Relaxed point defects in Hf2AlGe3 (Amm2)

Each is one defect in a periodic cell, named by the atoms that it adds and removes. Nearby atoms may have rearranged, and its site needn't be the most stable one. Unless it was free, the lattice is the bulk crystal's, which may come from another functional.

Sn in place of one Ge atom (Al9Ge26Hf18Sn), relaxed in r2SCAN:
54
Lattice="0 -5.6957 -7.403 0 0 -14.806 11.2947 0 0" pbc="T T T"
Ge 1.882 -3.796 -17.005
Ge 5.664 -3.815 -17.008
Ge 9.396 -3.815 -17.008
Al 3.826 -1.959 -17.019
Al 11.234 -1.959 -17.019
Al 7.53 -1.897 -17.02
Hf -0.001 -3.801 -14.798
Hf 3.765 -3.801 -14.798
Hf 7.53 -3.805 -14.802
Hf 3.808 0 -14.769
Hf 7.53 0 -14.804
Hf 11.251 0 -14.769
Ge 1.882 -1.886 -14.264
Ge 5.658 -1.909 -14.271
Ge 9.402 -1.909 -14.271
Ge 3.775 -1.891 -12.373
Ge 7.53 -1.9 -12.375
Ge 11.285 -1.891 -12.373
Hf 1.882 -3.759 -11.852
Hf 5.652 -3.798 -11.833
Hf 9.407 -3.798 -11.833
Hf 1.882 0 -11.825
Hf 5.655 0 -11.824
Hf 9.404 0 -11.824
Al 7.53 -3.798 -9.617
Al 3.826 -3.736 -9.616
Al 11.234 -3.736 -9.616
Ge 1.882 -1.9 -9.602
Ge 5.664 -1.881 -9.605
Ge 9.396 -1.881 -9.605
Al 0.002 0 -9.615
Al 3.763 0 -9.615
Al 7.53 0 -9.616
Hf -0.001 -1.894 -7.395
Hf 3.765 -1.894 -7.395
Hf 7.53 -1.891 -7.399
Ge 1.882 -3.81 -6.861
Ge 5.658 -3.787 -6.868
Ge 9.402 -3.787 -6.868
Ge 1.882 0 -6.867
Ge 5.646 0 -6.863
Ge 9.413 0 -6.863
Ge 3.775 -3.805 -4.97
Ge 7.53 -3.796 -4.972
Ge 11.285 -3.805 -4.97
Ge 0.006 0 -4.974
Ge 3.759 0 -4.974
Ge 7.53 0 -4.969
Hf 1.882 -1.937 -4.449
Hf 5.652 -1.898 -4.43
Hf 9.407 -1.898 -4.43
Sn 1.882 0 -2.204
Ge 5.647 0 -2.207
Ge 9.413 0 -2.207
